Relaxed crystal structures

LiNi2Ge2 (P-3m1), relaxed in r2SCAN:
{"group": "P-3m1", "cell": {"a": 4.052, "c": 4.666}, "sites": [["Ni", "2d", "1/3", "2/3", 0.1649], ["Li", "1a", 0, 0, 0], ["Ge", "2d", "1/3", "2/3", 0.6671]]}

NaNi2Ge2 (I4/mmm), relaxed in r2SCAN:
{"group": "I4/mmm", "cell": {"a": 3.935, "c": 10.201}, "sites": [["Na", "2a", 0, 0, 0], ["Ni", "4d", 0, 0.5, 0.25], ["Ge", "4e", 0, 0, 0.3736]]}

LiNi2Sn2 (P-3m1), relaxed in r2SCAN:
{"group": "P-3m1", "cell": {"a": 4.306, "c": 5.093}, "sites": [["Ni", "2d", "1/3", "2/3", 0.1637], ["Li", "1a", 0, 0, 0], ["Sn", "2d", "1/3", "2/3", 0.6734]]}

NaNi2Ge2 (I-42m), relaxed in r2SCAN:
{"group": "I-42m", "cell": {"a": 7.216, "c": 6.835}, "sites": [["Na", "4c", 0, 0.5, 0], ["Ni", "8i", 0.3741, 0.3741, 0.3715], ["Ge", "8i", 0.1817, 0.1817, 0.2115]]}

CoNiGa2Ge (P3m1), relaxed in PBEsol:
{"group": "P3m1", "cell": {"a": 4.033, "c": 4.77}, "sites": [["Ga", "1a", 0, 0, 0], ["Co", "1b", "1/3", "2/3", 0.1137], ["Ge", "1b", "1/3", "2/3", 0.615], ["Ni", "1c", "2/3", "1/3", 0.8243], ["Ga", "1c", "2/3", "1/3", 0.3261]]}

LiCo2Ni6Ga9As2 (P2/m), relaxed in PBEsol:
{"group": "P2/m", "cell": {"a": 6.96, "b": 8.066, "c": 4.786, "beta": 89.56}, "sites": [["Li", "1a", 0, 0, 0], ["Co", "2m", 0.6418, 0, 0.1737], ["As", "2m", 0.6841, 0, 0.6693], ["Ga", "2j", 0.5, 0.2556, 0], ["Ni", "4o", 0.1693, 0.2497, 0.1468], ["Ga", "4o", 0.1631, 0.2466, 0.6501], ["Ga", "1b", 0, 0.5, 0], ["Ni", "2n", 0.6675, 0.5, 0.138], ["Ga", "2n", 0.6696, 0.5, 0.6343]]}

Ni2Ga2Al (P-3m1), relaxed in PBEsol:
{"group": "P-3m1", "cell": {"a": 4.014, "c": 4.815}, "sites": [["Ni", "2d", "1/3", "2/3", 0.1415], ["Al", "1a", 0, 0, 0], ["Ga", "2d", "1/3", "2/3", 0.6424]]}

CoNi2CuGa6 (P3m1), relaxed in r2SCAN:
{"group": "P3m1", "cell": {"a": 4.037, "c": 9.773}, "sites": [["Ga", "1a", 0, 0, 0], ["Ga", "1a", 0, 0, 0.5116], ["Co", "1b", "1/3", "2/3", 0.0629], ["Ga", "1b", "1/3", "2/3", 0.3059], ["Ni", "1b", "1/3", "2/3", 0.559], ["Ga", "1b", "1/3", "2/3", 0.8155], ["Ga", "1c", "2/3", "1/3", 0.166], ["Cu", "1c", "2/3", "1/3", 0.4212], ["Ga", "1c", "2/3", "1/3", 0.6762], ["Ni", "1c", "2/3", "1/3", 0.9185]]}
